Relaxed crystal structures

SnVO4 (Cmmm), relaxed in HSE06:
{"group": "Cmmm", "cell": {"a": 6.455, "b": 6.507, "c": 3.089}, "sites": [["Sn", "2a", 0, 0, 0], ["V", "2c", 0.5, 0, 0.5], ["O", "4h", 0.2083, 0, 0.5], ["O", "4i", 0, 0.3144, 0]]}

GdVO4 (I41/amd), relaxed in HSE06:
{"group": "I4_1/amd", "origin": 2, "cell": {"a": 7.222, "c": 6.325}, "sites": [["Gd", "4a", 0, 0.75, 0.125], ["V", "4b", 0, 0.25, 0.375], ["O", "16h", 0, 0.069, 0.2041]]}

CrGeO4 (I41md), relaxed in HSE06:
{"group": "I4_1md", "cell": {"a": 6.187, "c": 5.814}, "sites": [["Cr", "4a", 0, 0, 0], ["Ge", "4a", 0, 0, 0.5014], ["O", "8b", 0, 0.1953, 0.7469], ["O", "8b", 0, 0.1988, 0.2541]]}

DyCrO4 (I41/amd), relaxed in HSE06:
{"group": "I4_1/amd", "origin": 2, "cell": {"a": 7.112, "c": 6.211}, "sites": [["Dy", "4a", 0, 0.75, 0.125], ["Cr", "4b", 0, 0.25, 0.375], ["O", "16h", 0, 0.0685, 0.2018]]}

HfVO4 (P2/c), relaxed in HSEsol:
{"group": "P2/c", "cell": {"a": 4.807, "b": 5.062, "c": 4.962, "beta": 97.02}, "sites": [["Hf", "2f", 0.5, 0.7393, 0.25], ["V", "2e", 0, 0.1973, 0.25], ["O", "4g", 0.2461, 0.9367, 0.5177], ["O", "4g", 0.2629, 0.4206, 0.4029]]}
